Relaxed crystal structures

Na2InAlSn4 (C2), relaxed in r2SCAN:
{"group": "C2", "cell": {"a": 6.449, "b": 11.323, "c": 6.319, "beta": 90.14}, "sites": [["In", "2a", 0, 0.232, 0], ["Al", "2b", 0, 0.7506, 0.5], ["Sn", "4c", 0.6473, 0.1125, 0.1797], ["Sn", "4c", 0.6611, 0.8704, 0.3364], ["Na", "4c", 0.1654, -0.0106, 0.2428]]}

Na2InAlSn4 (P21), relaxed in r2SCAN:
{"group": "P2_1", "cell": {"a": 6.485, "b": 11.289, "c": 6.27, "beta": 90.31}, "sites": [["In", "2a", 0.7324, 0.232, 0.9789], ["Al", "2a", 0.7677, 0.757, 0.4842], ["Sn", "2a", 0.3853, 0.1216, 0.187], ["Sn", "2a", 0.0929, 0.1094, 0.8312], ["Sn", "2a", 0.4231, 0.8812, 0.3492], ["Sn", "2a", 0.103, 0.8677, 0.6716], ["Na", "2a", 0.8993, 0.0447, 0.328], ["Na", "2a", 0.5955, 0.9458, 0.8343]]}

Na2GaAlSn4 (P21), relaxed in r2SCAN:
{"group": "P2_1", "cell": {"a": 6.335, "b": 11.107, "c": 6.173, "beta": 90.17}, "sites": [["Ga", "2a", 0.7339, 0.24, 0.9892], ["Al", "2a", 0.7633, 0.7627, 0.4848], ["Sn", "2a", 0.3958, 0.1309, 0.1806], ["Sn", "2a", 0.0809, 0.1215, 0.8354], ["Sn", "2a", 0.4135, 0.882, 0.3318], ["Sn", "2a", 0.1017, 0.8731, 0.6813], ["Na", "2a", 0.9024, 0.0476, 0.3183], ["Na", "2a", 0.5912, 0.9613, 0.8184]]}

K2GaAlSn4 (P21), relaxed in r2SCAN:
{"group": "P2_1", "cell": {"a": 11.27, "b": 6.399, "c": 6.494, "beta": 89.79}, "sites": [["Ga", "2a", 0.2416, 0.987, 0.9922], ["Al", "2a", 0.7424, 0.0163, 0.5064], ["Sn", "2a", 0.1312, 0.1824, 0.6489], ["Sn", "2a", 0.1235, 0.8358, 0.3421], ["Sn", "2a", 0.6322, 0.8176, 0.851], ["Sn", "2a", 0.6229, 0.1664, 0.1547], ["K", "2a", 0.0368, 0.3111, 0.1536], ["K", "2a", 0.5438, 0.6782, 0.344]]}

Rb2InAlSn4 (P21), relaxed in r2SCAN:
{"group": "P2_1", "cell": {"a": 11.618, "b": 6.577, "c": 6.721, "beta": 90.15}, "sites": [["In", "2a", 0.2415, 0.987, 0.9969], ["Al", "2a", 0.742, 0.0379, 0.5051], ["Sn", "2a", 0.1283, 0.2073, 0.6373], ["Sn", "2a", 0.1194, 0.8559, 0.3618], ["Sn", "2a", 0.629, 0.837, 0.8532], ["Sn", "2a", 0.6169, 0.1641, 0.1575], ["Rb", "2a", 0.0544, 0.3639, 0.1368], ["Rb", "2a", 0.5568, 0.6691, 0.3616]]}

Rb2GaAlSn4 (I-42d), relaxed in r2SCAN:
{"group": "I-42d", "cell": {"a": 6.602, "c": 22.601}, "sites": [["Ga", "4a", 0, 0, 0], ["Al", "4b", 0, 0, 0.5], ["Sn", "16e", 0.6528, 0.1743, 0.0592], ["Rb", "8d", 0.1618, 0.25, 0.125]]}
